Relaxed point defects in ScP (Fm-3m)

Each is one defect in a periodic cell, named by the atoms that it adds and removes. Nearby atoms may have rearranged, and its site needn't be the most stable one. Unless it was free, the lattice is the bulk crystal's, which may come from another functional.

One interstitial He atom (HeP27Sc27), relaxed in r2SCAN with the lattice free:
55
Lattice="-8 0 8 0 -8 8 15.9999 15.9999 -15.9999" pbc="T T T"
P 13.345 13.342 -13.327
Sc 10.685 10.667 -10.667
P 13.345 10.676 -10.661
P 10.73 13.291 -10.712
He 9.345 14.676 -9.327
P 8.017 8.004 -7.999
Sc 10.68 8.011 -7.992
P 13.343 8.011 -7.993
Sc 8.005 10.667 -7.987
P 10.68 10.674 -7.993
P 7.96 13.291 -7.942
Sc 5.345 5.342 -5.327
P 8.01 5.341 -5.329
Sc 10.685 5.336 -5.336
P 5.345 8.01 -5.327
Sc 8.005 8.016 -5.336
P 10.68 8.011 -5.329
Sc 5.345 10.676 -5.327
P 8.011 10.676 -5.327
P 2.68 2.678 -2.662
Sc 5.345 2.676 -2.662
P 8.01 2.674 -2.662
Sc 2.681 5.341 -2.663
P 5.343 5.341 -2.662
Sc 7.989 5.32 -2.684
P 2.673 8.004 -2.655
Sc 5.336 8.016 -2.667
P 7.96 8.061 -2.712
Sc -0.011 0.033 0.029
Sc 5.354 0.016 0.013
P 0.01 2.678 0.007
Sc 2.685 2.685 0.013
P 5.345 2.676 0.007
Sc 0.01 5.341 0.008
P 2.673 5.348 0.001
Sc 5.336 5.336 0.013
P 2.73 0.061 0.058
Sc 0.005 -2.664 2.682
P 2.68 -2.659 2.675
Sc -2.655 0.011 2.673
P 0.01 0.011 2.675
Sc 2.685 0.016 2.682
P -2.655 2.676 2.673
Sc 0.011 2.676 2.673
P 2.679 2.676 2.673
Sc 0.005 -5.315 5.333
Sc -2.646 -2.664 5.333
P 0.017 -2.652 5.345
Sc -5.298 0.033 5.316
P -2.653 0.011 5.338
Sc 0.01 0.012 5.337
Sc -2.655 -5.324 8.007
Sc -5.298 -2.68 8.029
P -2.653 -2.659 8.007
Sc -5.32 -5.324 10.673
